Relaxed structures: Ccce AuSn4(110) on Fm-3m BaSe(100)

1 cell of AuSn4(110) on 2 of BaSe(100), with [1-10] along [001]; the film is strained by +1.4% and −2.0% in the plane and +0.7% along its normal. The learned potential PET-MAD placed the film on the substrate, for up to three pairs of terminations. DFT then relaxed up to 6 Å on each side of the interface, with the rest of the substrate held and the rest of the film rigid, and the same atoms of each slab alone.

The interface (5 Au, 12 Ba, 12 Se and 20 Sn atoms), relaxed in r2SCAN+rVV10:
49
Lattice="4.6734 4.6734 0 -4.6734 4.6734 0 0 0 46.08" pbc="T T F"
Se 0.002 0.005 6.944
Se 0.002 4.679 6.944
Ba -2.334 2.341 6.967
Ba 2.339 2.34 6.967
Ba 0.003 0.005 10.197
Se -2.335 2.343 10.202
Se 2.338 2.343 10.202
Ba 0.003 4.679 10.197
Se 0 0 13.517
Ba -2.337 2.337 13.517
Ba 2.337 2.337 13.517
Se 0 4.673 13.517
Ba 0 0 16.822
Se -2.337 2.337 16.822
Se 2.337 2.337 16.822
Ba 0 4.673 16.822
Ba 2.316 2.329 20.144
Se -0.003 4.679 20.096
Ba 2.34 7.005 20.082
Se -0.013 9.328 20.186
Se -2.339 2.355 23.287
Se 2.27 2.301 23.401
Ba -0.038 4.673 23.354
Ba -0.014 9.303 23.612
Sn -1.424 2.426 26.003
Au 1.334 2.41 26.162
Sn 1.159 5.19 26.588
Sn -0.758 7.63 27.107
Sn -2.556 4.732 27.466
Sn 0.233 2.789 28.841
Au -0.115 5.599 29.041
Sn 2.947 5.211 29.1
Sn 0.946 8.071 30.035
Sn -2.207 6.561 30.6
Sn 0.556 4.599 31.597
Au 3.407 4.306 31.799
Sn -1.543 2.488 31.986
Sn -3.48 5.209 32.994
Sn -0.295 6.832 33.47
Sn 2.423 4.863 34.57
Au -2.551 3.002 34.689
Sn 0.289 2.817 34.868
Sn -1.563 5.432 35.775
Sn -0.056 8.48 36.378
Au 0.793 1.66 37.383
Sn -2.005 2.077 37.435
Sn 0.782 4.425 37.677
Sn -1.242 6.53 38.612
Sn -3.44 4.156 39.146

The strained slab of Ccce AuSn4(110) alone (5 Au and 20 Sn atoms), relaxed in r2SCAN+rVV10:
25
Lattice="4.6734 4.6734 0 -4.6734 4.6734 0 0 0 26.88" pbc="T T F"
Sn -1.24 2.251 6.921
Sn 1.055 5.112 7.088
Au 1.433 2.378 7.497
Sn -0.595 7.534 7.83
Sn -2.448 4.561 8.34
Sn 2.791 5.081 9.693
Sn -0.069 2.768 9.849
Au -0.044 5.59 9.856
Sn 0.918 8.059 10.888
Sn -2.227 6.533 11.39
Sn 0.502 4.574 12.43
Au 3.353 4.282 12.633
Sn -1.597 2.463 12.82
Sn -3.534 5.184 13.828
Sn -0.349 6.807 14.304
Sn 2.369 4.838 15.404
Au -2.605 2.977 15.523
Sn 0.235 2.792 15.702
Sn -1.616 5.407 16.608
Sn -0.11 8.455 17.212
Au 0.739 1.636 18.217
Sn 2.614 6.726 18.268
Sn 0.728 4.401 18.511
Sn -1.296 6.505 19.446
Sn -3.494 4.131 19.98

The interface (5 Au, 12 Ba, 12 Se and 20 Sn atoms), relaxed in r2SCAN+rVV10:
49
Lattice="4.6734 4.6734 0 -4.6734 4.6734 0 0 0 46.08" pbc="T T F"
Se 0.002 0.005 6.883
Ba -2.334 2.341 6.905
Ba 2.339 2.34 6.905
Se 0.002 4.679 6.883
Ba 0.003 0.005 10.135
Se -2.335 2.343 10.141
Se 2.338 2.343 10.141
Ba 0.003 4.679 10.135
Se 0 0 13.456
Ba -2.337 2.337 13.456
Ba 2.337 2.337 13.456
Se 0 4.673 13.456
Ba 0 0 16.76
Se -2.337 2.337 16.76
Se 2.337 2.337 16.76
Ba 0 4.673 16.76
Se -0.013 0.046 20.045
Ba -2.364 2.374 20.028
Ba 2.326 2.376 20.096
Se -0.024 4.698 20.129
Se 2.268 7.027 23.217
Ba -0.046 0.099 23.31
Se 2.332 2.434 23.399
Ba -0.04 4.729 23.576
Sn -2.64 3.377 25.954
Sn 2.546 2.948 26.44
Sn -0.154 0.769 26.888
Au -0.098 3.592 27.019
Sn 0.608 6.141 27.741
Sn -2.333 4.771 28.689
Sn 0.55 2.657 29.637
Sn 2.969 5.261 29.602
Au -1.273 7.147 29.757
Sn 1.109 8.007 30.95
Sn -0.398 4.958 31.407
Sn 2.337 3.004 32.414
Au 2.064 5.857 32.602
Sn 0.239 0.893 32.806
Sn -1.711 3.643 33.815
Sn -0.056 6.867 34.222
Sn 0.676 2.763 35.515
Au -3.94 4.564 35.479
Sn 2.586 5.033 35.521
Sn -1.51 5.625 36.468
Sn 1.581 7.269 37.43
Au -0.536 3.368 38.004
Sn -0.202 0.588 38.172
Sn 2.183 3.309 38.401
Sn -0.432 5.884 39.234

The strained slab of Ccce AuSn4(110) alone (5 Au and 20 Sn atoms), relaxed in r2SCAN+rVV10:
25
Lattice="4.6734 4.6734 0 -4.6734 4.6734 0 0 0 26.88" pbc="T T F"
Sn -2.672 3.723 6.813
Sn -0.113 1.082 7.638
Sn 2.672 3.413 7.802
Au -0.099 3.813 8.041
Sn 0.654 6.379 8.572
Sn -2.375 4.799 9.553
Sn 0.485 2.598 10.548
Sn 2.879 5.352 10.503
Au -1.327 7.223 10.548
Sn 1.039 8.045 11.791
Sn -0.421 5.013 12.24
Sn 2.314 3.059 13.247
Au 2.041 5.912 13.435
Sn 0.216 0.948 13.639
Sn -1.735 3.698 14.648
Sn -0.079 6.922 15.055
Sn 0.653 2.818 16.348
Au -3.963 4.619 16.312
Sn 2.562 5.088 16.354
Sn -1.533 5.68 17.3
Sn 1.558 7.324 18.263
Au -0.56 3.422 18.837
Sn -0.225 0.643 19.005
Sn 2.159 3.364 19.234
Sn -0.455 5.939 20.067

The interface (5 Au, 12 Ba, 12 Se and 20 Sn atoms), relaxed in r2SCAN+rVV10:
49
Lattice="4.6734 4.6734 0 -4.6734 4.6734 0 0 0 46.08" pbc="T T F"
Se 0.002 0.005 6.657
Ba -2.334 2.341 6.68
Ba 2.339 2.34 6.68
Se 0.002 4.679 6.657
Ba 0.003 0.005 9.909
Se -2.335 2.343 9.915
Se 2.338 2.343 9.915
Ba 0.003 4.679 9.909
Se 0 0 13.23
Ba -2.337 2.337 13.23
Ba 2.337 2.337 13.23
Se 0 4.673 13.23
Ba 0 0 16.535
Se -2.337 2.337 16.535
Se 2.337 2.337 16.535
Ba 0 4.673 16.535
Ba -2.323 6.995 19.732
Se -4.659 4.667 19.876
Se 0.007 4.653 19.878
Ba 2.344 6.994 19.889
Se -2.261 7.034 22.868
Se 2.336 6.98 23.141
Ba -4.649 4.666 23.208
Ba 0.015 4.635 23.269
Sn -2.413 6.678 25.54
Sn -0.594 2.25 26.407
Sn 2.105 4.706 26.874
Au -0.76 4.981 26.911
Sn -0.017 7.575 27.827
Sn -3.117 5.851 28.499
Sn -0.322 3.867 29.43
Au 2.525 3.725 29.579
Sn 2.145 6.558 29.789
Sn -4.435 4.591 30.861
Sn -1.239 6.233 31.263
Sn 1.496 4.28 32.27
Au 1.223 7.132 32.457
Sn -0.602 2.169 32.661
Sn -2.552 4.918 33.67
Sn -0.947 8.048 34.126
Sn 1.709 6.246 35.194
Au -0.119 1.148 35.254
Sn -0.187 3.965 35.506
Sn -2.356 6.822 36.601
Sn 0.445 8.425 37.135
Au -1.602 4.408 37.876
Sn -1.253 1.589 37.997
Sn 1.101 4.245 38.466
Sn -3.255 6.002 39.481

The strained slab of Ccce AuSn4(110) alone (5 Au and 20 Sn atoms), relaxed in r2SCAN+rVV10:
25
Lattice="4.6734 4.6734 0 -4.6734 4.6734 0 0 0 28" pbc="T T F"
Sn -2.348 6.712 6.96
Sn -0.578 2.33 7.908
Sn 2.065 4.709 8.426
Au -0.795 5.017 8.549
Sn -0.141 7.631 9.319
Sn -3.174 5.888 9.869
Sn -0.341 3.672 10.946
Au 2.502 3.637 11.198
Sn 2.042 6.446 11.276
Sn -4.424 4.5 12.353
Sn -1.27 6.109 12.8
Sn 1.465 4.155 13.807
Au 1.192 7.008 13.994
Sn -0.633 2.045 14.199
Sn -2.584 4.794 15.208
Sn -0.978 7.924 15.664
Sn 1.678 6.122 16.732
Au -0.151 1.024 16.791
Sn -0.218 3.841 17.043
Sn -2.387 6.698 18.139
Sn 0.414 8.301 18.672
Au -1.633 4.284 19.413
Sn -1.284 1.465 19.534
Sn 1.07 4.121 20.004
Sn -3.286 5.878 21.018
